Relaxed structures from a DFT study of interstitial H in amorphous In-Ga-Zn oxide (In:Ga:Zn = 2:3:1)

They can include metastable forms and reference structures, such as a clean host or a free molecule. Learned potentials proposed many of the starting structures, and made any amorphous part.

A periodic cell (Ga36In24O102Zn12), relaxed in r2SCAN:
174
Lattice="12.9819 0 0 0 12.9819 0 0 0 12.9819" pbc="T T T"
O 10.37 10.83 0.024
O 0.306 9.489 0.195
Ga 8.495 4.737 0.342
Ga 2.838 3.145 0.535
O 2.254 11.931 0.604
O 6.969 3.777 0.691
O 3.577 9.01 0.726
O 7.177 11.047 0.774
Ga 0.278 6.022 1.04
O 6.571 7.975 1.031
O 1.679 4.579 1.072
Ga 8.845 10.513 1.118
In 6.802 0.085 1.216
In 1.135 0.619 1.188
O 11.706 7.205 1.201
O 12.923 2.324 1.28
O 9.991 4.229 1.296
Ga 3.151 5.748 1.312
In 11.417 9.236 1.314
O 4.175 4.132 1.432
O 9.297 8.765 1.414
Zn 1.73 9.011 1.512
In 3.952 10.993 1.454
O 1.606 7.117 1.849
Ga 4.938 8.243 1.791
O 10.343 1.047 1.911
O 2.82 1.769 1.908
Ga 5.811 3.856 2.129
O 4.936 12.633 2.161
Ga 7.933 7.843 2.283
Ga 9.862 2.773 2.409
O 8.408 6.081 2.519
O 4.225 6.736 2.466
O 12.496 5.181 2.572
In 10.565 6.136 2.567
Ga 12.817 3.397 2.696
O 9.764 11.11 2.67
Ga 4.207 1.144 2.93
O 5.059 9.723 2.885
O 7.976 0.308 3.012
O 5.739 2.188 3.011
O 12.612 9.887 2.983
O 2.491 10.28 3.048
Ga 9.783 12.85 3.209
O 0.833 12.896 3.187
O 8.318 3.083 3.419
O 6.103 4.968 3.54
Ga 0.937 11.098 3.564
O 11.214 3.032 3.692
Zn 1.548 7.103 3.804
O 10.703 7.947 3.928
O 7.878 8.798 3.855
Ga 7.92 4.853 4.041
Ga 7.176 1.595 4.085
O 0.956 2.86 4.054
Zn 9.404 9.929 4.199
O 2.377 5.432 4.268
Ga 1.534 1.157 4.399
In 4.398 6.117 4.446
Ga 4.001 9.747 4.397
O 3.372 1.003 4.59
O 9.806 5.384 4.561
Ga 12.076 9.015 4.606
O 6.011 0.195 4.85
O 3.265 8.078 4.78
O 10.616 0.067 4.855
Ga 11.069 4.175 5.145
Ga 1.3 4.318 5.182
O 0.445 7.934 5.165
O 6.047 7.224 5.337
O 0.642 10.915 5.388
Zn 9.892 7.133 5.505
Ga 7.076 8.735 5.537
O 5.692 10.065 5.542
O 10.923 10.2 5.487
O 12.613 4.996 5.697
O 7.831 1.85 5.843
O 8.235 10.812 5.772
Ga 6.667 11.733 5.761
Zn 12.082 12.069 5.791
O 7.445 4.652 5.886
O 0.847 0.46 5.972
O 3.196 10.608 5.999
In 4.72 0.939 6.339
In 9.765 1.311 6.262
O 4.559 5.215 6.349
In 2.06 8.563 6.428
Ga 1.915 11.923 6.516
O 10.43 3.242 6.587
O 2.009 3.447 6.599
Ga 6.282 5.896 6.57
O 8.477 7.992 6.572
Ga 7.255 3.162 7.061
O 10.839 7.155 7.247
In 9.781 10.847 7.195
O 3.044 0.347 7.41
O 5.526 2.497 7.436
O 1.794 6.453 7.359
O 5.83 12.241 7.37
In 12.687 6.337 7.501
In 4.749 10.283 7.558
In 1.354 1.829 7.7
O 9.46 12.886 7.722
O 12.212 1.565 7.809
In 3.151 4.852 7.783
O 11.749 11.517 7.886
O 3.636 8.504 8.025
O 0.675 8.867 8.002
Ga 11.379 3.202 8.193
Ga 9.357 7.723 8.211
O 6.47 6.233 8.298
O 6.377 9.149 8.262
O 1.505 11.55 8.29
O 8.127 3.684 8.513
O 12.407 4.589 8.671
Ga 0.09 10.457 8.699
O 9.488 9.556 8.865
O 2.957 3.229 9.042
In 11.052 0.304 9.058
In 2.118 7.602 9.223
Zn 4.818 2.543 9.274
In 5.308 7.613 9.302
O 4.188 11.294 9.277
Ga 2.753 12.703 9.292
Zn 5.835 12.742 9.367
O 10.394 2.339 9.486
O 3.663 6.099 9.647
Zn 7.535 9.796 9.563
O 1.489 1.128 9.664
O 8.973 6.688 9.676
O 0.195 6.829 9.711
In 7.402 5.086 9.793
O 4.253 0.803 10.104
O 7.139 1.233 10.203
O 7.105 11.544 10.351
O 5.674 3.854 10.484
O 12.492 10.29 10.493
Ga 12.775 5.187 10.585
Ga 2.126 2.665 10.671
O 10.022 12.318 10.655
Ga 3.707 10.41 10.844
O 2.18 8.871 10.946
O 4.941 8.991 10.947
Ga 8.215 12.929 10.895
Ga 10.082 3.294 11.004
O 0.499 3.536 11.013
O 6.129 6.412 10.996
In 10.154 10.062 10.98
O 2.377 11.777 10.956
O 10.939 4.996 11.078
Ga 4.418 5.167 11.206
Ga 9.98 6.602 11.255
In 0.051 8.185 11.445
O 10.926 8.162 11.402
O 8.037 9.261 11.414
O 8.413 3.868 11.518
O 3.344 3.698 11.743
In 6.69 2.541 11.817
Zn 3.611 8.001 12.039
Zn 6.477 10.468 11.99
In 0.723 11.275 12.081
In 3.794 0.261 12.163
O 10.839 2.142 12.18
O 0.316 6.226 12.18
Zn 7.193 7.575 12.157
O 4.681 11.288 12.315
O 2.154 1.624 12.388
Zn 12.629 2.7 12.454
O 3.821 6.261 12.621
O 8.738 6.398 12.598
O 8.408 0.415 12.698
In 10.547 0.2 12.904
O 5.531 1.233 12.939
O 12.593 12.809 12.86

A periodic cell (Ga36HIn24O102Zn12, charge -1), relaxed in r2SCAN:
175
Lattice="12.9819 0 0 0 12.9819 0 0 0 12.9819" pbc="T T T"
In 10.59 0.282 0.002
O 10.446 10.794 0.044
O 8.517 12.842 0.002
O 0.345 9.52 0.192
Ga 8.616 4.75 0.287
Ga 2.825 3.221 0.514
O 2.208 12.031 0.596
O 7.072 3.842 0.769
O 3.582 9.001 0.755
O 7.025 10.948 0.945
In 1.045 0.803 1.055
O 12.748 2.513 1.057
O 1.736 4.64 1.139
Ga 0.328 6.067 1.06
O 6.587 7.953 1.064
Ga 8.817 10.643 1.054
O 11.716 7.207 1.187
O 10.032 4.224 1.336
Ga 3.216 5.777 1.346
In 11.393 9.237 1.256
In 6.763 0.058 1.413
O 4.27 4.15 1.354
O 9.275 8.864 1.44
In 3.868 10.997 1.45
Zn 1.709 9.023 1.54
Ga 4.967 8.273 1.819
O 2.728 1.883 1.9
O 1.643 7.149 1.902
O 10.331 1.125 1.967
O 4.802 12.657 2.105
Ga 5.862 3.856 2.176
Ga 7.972 7.872 2.299
Ga 9.773 2.812 2.501
O 4.293 6.742 2.505
Ga 12.729 3.408 2.617
O 12.518 5.218 2.588
O 8.437 6.116 2.624
In 10.587 6.155 2.604
O 5.806 2.057 2.707
O 9.696 11.207 2.657
Ga 4.153 1.209 2.855
O 5.043 9.763 2.896
O 12.585 9.927 2.936
O 2.45 10.297 3.027
O 0.774 12.971 3.067
O 7.964 0.44 3.156
Ga 9.742 12.921 3.255
O 8.27 3.128 3.54
Ga 0.902 11.176 3.474
O 6.109 4.91 3.643
O 11.184 3.082 3.716
Zn 1.589 7.106 3.834
O 10.747 7.927 3.937
O 7.909 8.793 3.891
O 0.902 2.888 3.975
Zn 9.395 9.991 4.149
Ga 7.938 4.883 4.163
Ga 1.521 1.19 4.297
Ga 7.007 1.688 4.261
O 2.428 5.438 4.291
Ga 4.026 9.759 4.412
O 3.348 1.033 4.509
In 4.444 6.123 4.495
Ga 12.104 9.04 4.555
O 9.817 5.405 4.658
O 5.983 0.064 4.824
O 3.315 8.078 4.798
O 10.681 0.085 4.852
H 5.691 2.513 5.126
Ga 1.306 4.306 5.128
O 0.479 7.984 5.149
Ga 11.087 4.187 5.198
O 0.68 10.974 5.312
O 6.152 7.156 5.377
O 10.937 10.205 5.445
Zn 9.949 7.178 5.546
Ga 7.136 8.713 5.575
O 5.71 9.995 5.567
O 12.648 5.007 5.714
O 8.24 10.749 5.785
Ga 6.683 11.691 5.768
Zn 12.106 12.051 5.764
O 0.911 0.499 5.905
O 7.913 1.774 6.01
O 3.213 10.608 5.98
O 7.522 4.594 6.065
In 4.814 1.13 6.251
In 9.859 1.287 6.303
O 4.584 5.222 6.414
In 2.084 8.581 6.42
Ga 1.984 11.987 6.437
O 2.048 3.456 6.55
O 10.508 3.233 6.649
Ga 6.314 5.842 6.641
O 8.54 8.012 6.636
Ga 7.372 3.084 7.239
In 9.806 10.773 7.182
O 10.898 7.197 7.294
O 3.149 0.403 7.36
O 1.806 6.471 7.362
O 5.859 12.204 7.369
In 12.707 6.301 7.54
In 4.774 10.263 7.533
In 1.435 1.821 7.657
O 5.681 2.416 7.709
O 9.525 12.798 7.702
O 12.317 1.511 7.796
In 3.125 4.862 7.788
O 11.802 11.451 7.849
O 3.691 8.484 8.009
O 0.765 8.902 8.021
Ga 11.507 3.141 8.235
O 1.538 11.632 8.216
O 6.551 6.266 8.346
Ga 9.412 7.729 8.281
O 6.42 9.2 8.327
O 12.438 4.583 8.729
Ga 0.182 10.489 8.694
O 8.216 3.589 8.796
O 9.501 9.563 8.911
In 11.125 0.178 9.029
O 2.886 3.266 9.072
In 2.158 7.62 9.219
O 4.147 11.26 9.245
In 5.353 7.652 9.332
Zn 5.74 12.597 9.284
Ga 2.78 12.725 9.262
O 10.464 2.154 9.36
Zn 4.726 2.584 9.371
O 1.535 1.141 9.647
Zn 7.55 9.886 9.633
O 3.697 6.132 9.652
O 0.239 6.85 9.724
O 9.087 6.687 9.755
In 7.441 5.197 9.888
O 4.364 0.772 10.105
O 7.039 11.676 10.403
Ga 9.212 2.686 10.539
O 12.57 10.323 10.478
O 5.639 3.909 10.551
O 10.042 12.237 10.643
O 7.758 1.496 10.674
Ga 1.987 2.689 10.718
Ga 12.835 5.237 10.666
Ga 3.67 10.404 10.833
O 2.242 8.91 10.929
O 2.371 11.807 10.923
O 6.165 6.502 11.033
O 4.97 9.033 10.959
In 10.222 10.08 10.999
O 0.389 3.532 11.13
Ga 8.281 12.804 11.139
Ga 4.37 5.214 11.221
O 11.123 5.063 11.38
Ga 10.108 6.583 11.358
O 10.99 8.202 11.446
O 8.352 4.041 11.497
In 0.114 8.228 11.451
O 8.04 9.378 11.474
O 3.25 3.785 11.719
O 10.319 2.113 12.029
In 6.565 2.714 12.001
Zn 3.658 8.036 12.058
Zn 6.42 10.482 12.096
In 0.743 11.316 12.099
In 3.814 0.248 12.17
O 0.54 6.325 12.213
Zn 7.266 7.634 12.201
O 4.615 11.267 12.315
O 2.243 1.642 12.363
Zn 11.858 3.189 12.363
O 3.868 6.304 12.652
O 8.808 6.471 12.673
O 12.577 12.857 12.801
O 5.645 1.113 12.868

A periodic cell (Ga36HIn24O102Zn12, charge -1), relaxed in HSE06:
175
Lattice="12.9819 0 0 0 12.9819 0 0 0 12.9819" pbc="T T T"
In 10.6 0.31 0.012
O 10.45 10.766 0.036
O 8.551 12.826 -0.001
O 0.342 9.525 0.181
Ga 8.619 4.739 0.264
Ga 2.828 3.232 0.522
O 2.2 12.033 0.59
O 7.069 3.846 0.754
O 3.601 9.015 0.757
O 7.037 10.956 0.921
In 1.059 0.804 1.046
Ga 8.825 10.645 1.043
O 12.763 2.509 1.054
O 1.746 4.659 1.133
Ga 0.332 6.088 1.063
O 6.59 7.954 1.089
O 11.717 7.225 1.209
O 10.014 4.228 1.335
Ga 3.229 5.784 1.341
In 11.398 9.243 1.255
In 6.758 0.04 1.401
O 4.271 4.157 1.366
O 9.281 8.874 1.462
Zn 1.718 9.027 1.519
In 3.847 11.011 1.458
Ga 4.969 8.287 1.834
O 2.73 1.889 1.893
O 1.643 7.16 1.905
O 10.314 1.143 1.962
O 4.8 12.663 2.097
Ga 5.868 3.861 2.171
Ga 7.981 7.878 2.313
Ga 9.772 2.83 2.506
O 4.282 6.757 2.515
Ga 12.74 3.41 2.609
O 12.505 5.213 2.558
In 10.593 6.16 2.611
O 5.796 2.071 2.713
O 8.46 6.135 2.657
O 9.669 11.224 2.652
Ga 4.152 1.217 2.846
O 5.016 9.779 2.906
O 12.548 9.956 2.939
O 2.424 10.297 3.006
O 0.788 -0.001 3.057
O 7.945 0.449 3.129
Ga 9.723 12.935 3.239
O 8.269 3.13 3.539
Ga 0.889 11.184 3.462
O 6.117 4.92 3.631
O 11.196 3.088 3.699
Zn 1.619 7.119 3.838
O 7.905 8.797 3.901
O 0.91 2.899 3.972
O 10.758 7.901 3.956
Ga 7.941 4.88 4.168
Zn 9.375 10.015 4.15
Ga 1.524 1.196 4.293
Ga 6.996 1.684 4.251
O 2.432 5.444 4.316
Ga 4.029 9.753 4.435
O 3.35 1.04 4.496
In 4.451 6.117 4.493
Ga 12.095 9.04 4.543
O 9.822 5.379 4.673
O 6.001 0.056 4.847
O 10.654 0.093 4.839
O 3.322 8.078 4.817
H 5.672 2.51 5.124
Ga 1.309 4.306 5.137
O 0.501 8.03 5.129
Ga 11.1 4.17 5.194
O 0.675 11.017 5.299
O 6.143 7.156 5.384
O 10.928 10.201 5.443
Zn 9.957 7.152 5.559
Ga 7.14 8.701 5.582
O 5.706 9.982 5.583
O 12.649 5.006 5.715
O 8.232 10.73 5.806
Ga 6.674 11.67 5.788
Zn 12.076 12.038 5.751
O 0.924 0.528 5.906
O 7.902 1.795 5.998
O 3.202 10.604 5.986
O 7.502 4.601 6.063
In 4.812 1.124 6.237
In 9.82 1.273 6.29
O 4.573 5.229 6.413
In 2.083 8.57 6.43
Ga 1.975 11.996 6.434
O 10.565 3.17 6.626
O 2.021 3.469 6.58
Ga 6.302 5.848 6.647
O 8.537 7.985 6.643
Ga 7.344 3.09 7.229
In 9.809 10.749 7.182
O 3.16 0.399 7.348
O 10.916 7.194 7.305
O 1.788 6.471 7.378
O 5.856 12.17 7.38
In 4.763 10.248 7.544
In 12.7 6.263 7.562
In 1.452 1.809 7.656
O 5.67 2.399 7.694
O 9.53 12.773 7.666
In 3.121 4.877 7.785
O 12.36 1.489 7.883
O 11.791 11.435 7.853
O 3.686 8.476 8.011
O 0.795 8.924 8.035
Ga 11.513 3.107 8.242
O 1.521 11.666 8.212
Ga 9.423 7.717 8.28
O 6.4 9.191 8.348
O 6.518 6.25 8.356
O 12.394 4.574 8.743
Ga 0.188 10.502 8.699
O 8.176 3.589 8.788
O 9.497 9.55 8.902
In 11.099 0.16 9.011
O 2.92 3.309 9.084
In 2.157 7.627 9.222
O 4.129 11.251 9.245
O 10.401 2.125 9.301
In 5.348 7.65 9.345
Zn 5.737 12.574 9.289
Ga 2.787 12.724 9.263
Zn 4.735 2.582 9.367
O 1.597 1.17 9.642
Zn 7.554 9.883 9.631
O 3.695 6.151 9.664
O 9.088 6.667 9.742
O 0.253 6.842 9.726
In 7.432 5.194 9.886
O 4.38 0.764 10.108
O 7.045 11.672 10.413
Ga 9.207 2.671 10.527
O 12.583 10.323 10.481
O 5.643 3.904 10.571
O 10.035 12.206 10.611
O 7.768 1.484 10.701
Ga 2.014 2.707 10.717
Ga 12.84 5.248 10.681
Ga 3.657 10.406 10.839
O 2.246 8.901 10.932
O 2.357 11.803 10.921
O 6.172 6.504 11.03
O 4.969 9.045 10.963
In 10.214 10.064 11.002
O 0.415 3.55 11.122
Ga 8.296 12.788 11.143
Ga 4.369 5.215 11.219
Ga 10.107 6.575 11.342
O 11.134 5.069 11.389
In 0.111 8.238 11.442
O 10.994 8.192 11.404
O 8.359 4.028 11.483
O 8.047 9.373 11.471
O 3.261 3.789 11.732
O 10.361 2.098 11.98
In 6.57 2.708 12.002
Zn 3.668 8.04 12.064
Zn 6.407 10.484 12.085
In 0.736 11.322 12.1
In 3.823 0.254 12.158
O 0.526 6.349 12.22
Zn 7.27 7.629 12.215
Zn 11.887 3.184 12.349
O 4.596 11.279 12.317
O 2.265 1.644 12.364
O 3.88 6.306 12.651
O 8.812 6.459 12.659
O 12.571 12.848 12.822
O 5.661 1.107 12.867

A periodic cell (Ga36HIn24O102Zn12, charge +1), relaxed in r2SCAN:
175
Lattice="12.9819 0 0 0 12.9819 0 0 0 12.9819" pbc="T T T"
O 5.501 1.223 0.021
O 10.373 10.844 0.014
O 0.305 9.495 0.223
Ga 8.499 4.748 0.331
Ga 2.837 3.134 0.542
O 2.29 11.962 0.625
O 6.984 3.784 0.702
O 3.57 9.009 0.75
O 7.18 11.062 0.8
O 6.556 7.998 1.017
O 1.679 4.558 1.115
Ga 0.299 6.016 1.056
Ga 8.853 10.526 1.104
In 1.125 0.616 1.229
O 11.749 7.241 1.19
In 6.805 0.096 1.277
O 12.9 2.311 1.331
O 10.016 4.242 1.268
Ga 3.155 5.733 1.346
O 4.19 4.12 1.423
O 9.304 8.774 1.391
In 11.424 9.272 1.361
Zn 1.731 9.002 1.534
In 3.977 10.989 1.49
Ga 4.929 8.231 1.803
O 10.348 1.066 1.902
O 2.853 1.747 1.904
O 1.62 7.106 1.879
Ga 5.817 3.844 2.143
Ga 7.923 7.893 2.255
O 4.97 12.603 2.264
Ga 9.889 2.795 2.4
O 8.412 6.121 2.437
In 10.579 6.182 2.505
O 4.241 6.718 2.487
O 12.492 5.181 2.587
Ga 12.842 3.404 2.728
O 9.789 11.1 2.661
O 5.084 9.694 2.911
Ga 4.237 1.151 2.957
O 5.784 2.181 3.025
O 12.656 9.886 3.011
O 8.016 0.337 3.057
O 2.525 10.279 3.067
Ga 9.818 12.847 3.193
O 0.876 12.887 3.225
O 8.326 3.168 3.358
O 6.105 4.962 3.561
Ga 0.98 11.092 3.592
O 11.22 3.011 3.741
Zn 1.553 7.101 3.833
Ga 7.948 4.96 3.904
O 10.702 8.008 3.888
O 7.888 8.766 3.87
Ga 7.262 1.667 4.121
O 0.981 2.844 4.074
Zn 9.407 9.939 4.212
O 2.388 5.425 4.283
Ga 1.568 1.145 4.437
Ga 4.021 9.742 4.418
O 9.887 5.45 4.46
In 4.393 6.113 4.472
O 3.411 1.005 4.628
Ga 12.097 9.005 4.618
O 10.761 0.026 4.783
O 3.252 8.081 4.796
O 6.143 0.327 4.986
Ga 11.111 4.259 5.097
Ga 1.34 4.296 5.203
O 0.427 7.891 5.208
O 5.973 7.234 5.415
O 0.7 10.866 5.416
Zn 9.88 7.18 5.465
Ga 7.048 8.713 5.534
O 10.953 10.182 5.523
O 5.734 10.096 5.556
O 8.301 10.894 5.735
O 8.125 2.017 5.793
O 12.653 4.945 5.754
O 7.693 4.982 5.798
Ga 6.718 11.766 5.805
Zn 12.111 11.961 5.805
O 0.865 0.433 6.001
O 3.235 10.61 6.022
In 10.035 1.264 6.217
O 4.596 5.094 6.343
In 4.718 0.906 6.401
In 2.062 8.576 6.45
O 2.064 3.399 6.591
O 10.274 3.45 6.624
Ga 6.263 5.855 6.595
O 8.498 8.068 6.554
Ga 1.941 11.903 6.551
Ga 8.319 3.587 6.783
O 10.801 7.082 7.227
In 9.779 10.84 7.213
O 1.82 6.438 7.371
O 5.834 12.224 7.406
O 3.03 0.338 7.461
In 12.705 6.397 7.508
O 12.037 1.616 7.594
In 4.765 10.284 7.588
In 1.322 1.818 7.689
O 5.362 2.378 7.715
O 9.472 12.903 7.673
In 3.159 4.821 7.804
H 6.314 2.582 7.866
O 11.754 11.534 7.915
O 3.628 8.51 8.05
O 0.638 8.836 8.003
Ga 11.391 3.27 8.197
Ga 9.34 7.719 8.197
O 6.482 6.237 8.306
O 6.382 9.139 8.284
O 1.514 11.493 8.309
O 7.78 3.581 8.446
O 12.457 4.606 8.663
Ga 0.076 10.435 8.724
O 9.488 9.544 8.874
In 11.006 0.33 9.052
O 2.816 3.215 9.08
In 2.123 7.583 9.244
In 5.303 7.61 9.316
O 4.181 11.304 9.305
Ga 2.693 12.683 9.333
O 10.368 2.401 9.445
Zn 5.778 12.751 9.424
Zn 4.629 2.546 9.525
O 1.346 1.093 9.642
O 3.667 6.066 9.649
O 8.962 6.633 9.633
Zn 7.529 9.801 9.584
O 0.191 6.831 9.727
In 7.346 5.064 9.816
O 4.145 0.773 10.201
O 7.078 1.222 10.253
O 7.082 11.542 10.373
O 12.474 10.286 10.514
O 5.646 3.851 10.574
Ga 12.774 5.199 10.604
Ga 2.011 2.634 10.704
O 9.995 12.344 10.656
Ga 3.706 10.41 10.869
Ga 8.18 12.927 10.927
Ga 10.091 3.305 11.017
O 0.409 3.519 11.038
O 6.111 6.418 11.006
O 2.157 8.846 10.964
O 4.923 8.982 10.961
In 10.161 10.058 10.981
O 2.343 11.745 10.98
O 10.932 5.003 11.062
Ga 4.381 5.165 11.245
Ga 9.961 6.602 11.22
O 10.92 8.146 11.368
O 8.04 9.267 11.428
O 8.401 3.865 11.488
In 0.043 8.177 11.477
O 3.283 3.688 11.739
In 6.688 2.519 11.883
Zn 6.473 10.472 12.02
O 10.836 2.115 12.147
Zn 3.596 8.004 12.062
In 0.701 11.274 12.11
In 3.746 0.24 12.25
O 0.332 6.211 12.196
Zn 7.183 7.583 12.152
O 4.677 11.276 12.345
O 2.087 1.622 12.405
Zn 12.598 2.711 12.523
O 3.795 6.26 12.646
O 8.731 6.4 12.571
O 8.387 0.438 12.723
In 10.534 0.192 12.903
O 12.581 12.789 12.925

A periodic cell (Ga36HIn24O102Zn12, charge +1), relaxed in HSE06:
175
Lattice="12.9819 0 0 0 12.9819 0 0 0 12.9819" pbc="T T T"
O 5.553 1.236 0.026
O 10.395 10.839 0.021
O 0.296 9.501 0.224
Ga 8.507 4.74 0.306
Ga 2.837 3.154 0.541
O 2.35 11.989 0.586
O 6.991 3.792 0.7
O 3.585 9.041 0.743
O 7.216 11.072 0.872
O 6.564 8.002 1.036
O 1.7 4.579 1.11
Ga 0.298 6.005 1.064
Ga 8.896 10.55 1.133
In 1.158 0.612 1.205
O 11.756 7.249 1.224
In 6.833 0.105 1.284
O 12.945 2.309 1.313
O 9.997 4.244 1.27
Ga 3.171 5.746 1.327
O 4.202 4.134 1.41
O 9.328 8.798 1.419
In 11.443 9.271 1.366
Zn 1.739 9.007 1.52
In 3.983 11.003 1.503
Ga 4.928 8.242 1.796
O 10.361 1.077 1.898
O 2.873 1.754 1.888
O 1.615 7.114 1.866
Ga 5.822 3.853 2.136
O 4.979 12.625 2.237
Ga 7.942 7.908 2.258
Ga 9.875 2.801 2.397
O 8.439 6.148 2.471
In 10.591 6.185 2.532
O 4.226 6.737 2.49
O 12.481 5.154 2.567
Ga 12.833 3.38 2.723
O 9.8 11.132 2.685
O 5.056 9.7 2.919
O 8.033 0.377 3.048
Ga 4.245 1.161 2.951
O 5.779 2.202 3.038
O 12.625 9.918 3.02
O 2.507 10.282 3.052
O 0.91 12.893 3.202
Ga 9.831 12.875 3.198
O 8.328 3.173 3.375
O 6.108 4.976 3.547
Ga 0.97 11.1 3.59
O 11.217 3.006 3.722
Zn 1.566 7.103 3.825
Ga 7.948 4.967 3.903
O 10.707 7.991 3.912
O 7.886 8.779 3.871
Ga 7.246 1.673 4.12
O 0.98 2.843 4.069
Zn 9.394 9.968 4.227
O 2.381 5.428 4.309
Ga 1.581 1.148 4.427
Ga 3.997 9.736 4.423
O 9.891 5.43 4.479
In 4.384 6.101 4.463
O 3.423 1.02 4.618
Ga 12.088 9.013 4.614
O 10.754 0.058 4.798
O 3.251 8.079 4.815
O 6.144 0.308 4.972
Ga 11.104 4.224 5.096
Ga 1.323 4.29 5.207
O 0.444 7.929 5.178
O 5.963 7.205 5.407
O 0.704 10.902 5.41
Zn 9.889 7.168 5.481
Ga 7.036 8.674 5.514
O 10.954 10.184 5.531
O 5.754 10.072 5.569
O 8.336 10.954 5.725
O 8.079 2.022 5.805
O 12.633 4.932 5.752
O 7.679 4.978 5.796
Ga 6.72 11.746 5.791
Zn 12.109 11.972 5.82
O 0.893 0.449 5.996
O 3.249 10.622 6.012
In 9.944 1.22 6.231
O 4.569 5.084 6.34
In 4.729 0.878 6.388
In 2.045 8.545 6.461
O 2.017 3.411 6.619
O 10.266 3.382 6.611
Ga 6.237 5.831 6.592
O 8.491 8.078 6.553
Ga 1.947 11.906 6.551
Ga 8.315 3.594 6.78
O 10.797 7.079 7.243
In 9.784 10.82 7.213
O 1.777 6.433 7.383
O 5.849 12.213 7.383
O 3.046 0.337 7.454
In 12.669 6.332 7.544
O 12.062 1.569 7.642
In 4.762 10.274 7.579
In 1.329 1.799 7.69
O 5.392 2.318 7.72
O 9.466 12.873 7.694
In 3.13 4.834 7.8
H 6.335 2.538 7.86
O 11.749 11.522 7.912
O 3.589 8.52 8.048
O 0.642 8.852 8.015
Ga 11.373 3.205 8.194
Ga 9.335 7.727 8.194
O 6.427 6.231 8.299
O 6.344 9.138 8.332
O 1.513 11.518 8.31
O 7.784 3.616 8.441
O 12.417 4.55 8.658
Ga 0.085 10.445 8.733
O 9.476 9.547 8.873
In 11.007 0.297 9.047
O 2.836 3.236 9.081
In 2.07 7.583 9.246
In 5.253 7.607 9.307
O 4.234 11.353 9.273
Ga 2.718 12.686 9.336
O 10.339 2.357 9.439
Zn 5.825 12.785 9.401
Zn 4.632 2.554 9.511
O 1.401 1.098 9.641
O 3.638 6.077 9.638
O 8.936 6.64 9.62
Zn 7.526 9.81 9.597
O 0.143 6.774 9.712
In 7.318 5.087 9.8
O 4.172 0.777 10.226
O 7.116 1.238 10.282
O 7.111 11.566 10.375
O 12.448 10.325 10.51
O 5.638 3.87 10.574
Ga 12.738 5.159 10.597
Ga 2.029 2.644 10.701
O 10.015 12.334 10.651
O 4.803 8.957 10.93
Ga 3.867 10.52 10.875
Ga 8.216 12.94 10.939
Ga 10.065 3.277 10.996
O 0.413 3.498 11.029
O 10.893 4.979 11.029
O 6.097 6.44 10.985
O 1.979 8.702 10.999
In 10.187 10.068 10.983
O 2.385 11.673 10.96
Ga 4.361 5.19 11.233
Ga 9.941 6.587 11.196
O 10.899 8.138 11.341
O 8.034 9.285 11.443
O 8.39 3.86 11.482
In 12.979 8.114 11.5
O 3.281 3.71 11.738
In 6.673 2.553 11.871
O 10.827 2.102 12.134
Zn 3.477 8.026 12.054
Zn 6.588 10.556 12.075
In 0.728 11.24 12.083
O 0.242 6.156 12.208
Zn 7.168 7.585 12.157
In 3.793 0.28 12.273
O 2.128 1.63 12.398
O 4.769 11.328 12.356
Zn 12.585 2.696 12.511
O 3.803 6.288 12.64
O 8.72 6.394 12.554
O 8.437 0.367 12.744
In 10.577 0.183 12.912
O 12.622 12.769 12.905
